Relaxed crystal structures

In8Al (I4/mmm), relaxed in r2SCAN:
{"group": "I4/mmm", "cell": {"a": 10.224, "c": 4.356}, "sites": [["In", "8h", 0.3396, 0.3396, 0], ["In", "8i", 0.3292, 0, 0], ["Al", "2a", 0, 0, 0]]}

InN (Pnma), relaxed in r2SCAN:
{"group": "Pnma", "cell": {"a": 14.524, "b": 3.585, "c": 5.129}, "sites": [["In", "4c", 0.0764, 0.25, 0.8781], ["N", "4c", 0.0744, 0.75, 0.1186], ["In", "4c", 0.188, 0.75, 0.3789], ["N", "4c", 0.1913, 0.25, 0.6191]]}

InCl (P-43m), relaxed in r2SCAN:
{"group": "P-43m", "cell": {"a": 6.423}, "sites": [["In", "4e", 0.2521, 0.2521, 0.2521], ["Cl", "4e", 0.7069, 0.7069, 0.7069]]}

InN (Pbca), relaxed in r2SCAN:
{"group": "Pbca", "cell": {"a": 7.046, "b": 6.166, "c": 6.012}, "sites": [["In", "8c", 0.1339, 0.0893, 0.1865], ["N", "8c", 0.8675, 0.9095, 0.1796]]}

InN (Pnma), relaxed in r2SCAN:
{"group": "Pnma", "cell": {"a": 5.843, "b": 10.665, "c": 6.166}, "sites": [["In", "8d", 0.1918, 0.088, 0.0878], ["N", "8d", 0.3135, 0.0881, 0.4137], ["In", "4c", 0.1875, 0.25, 0.5848], ["N", "4c", 0.3158, 0.25, 0.9133]]}
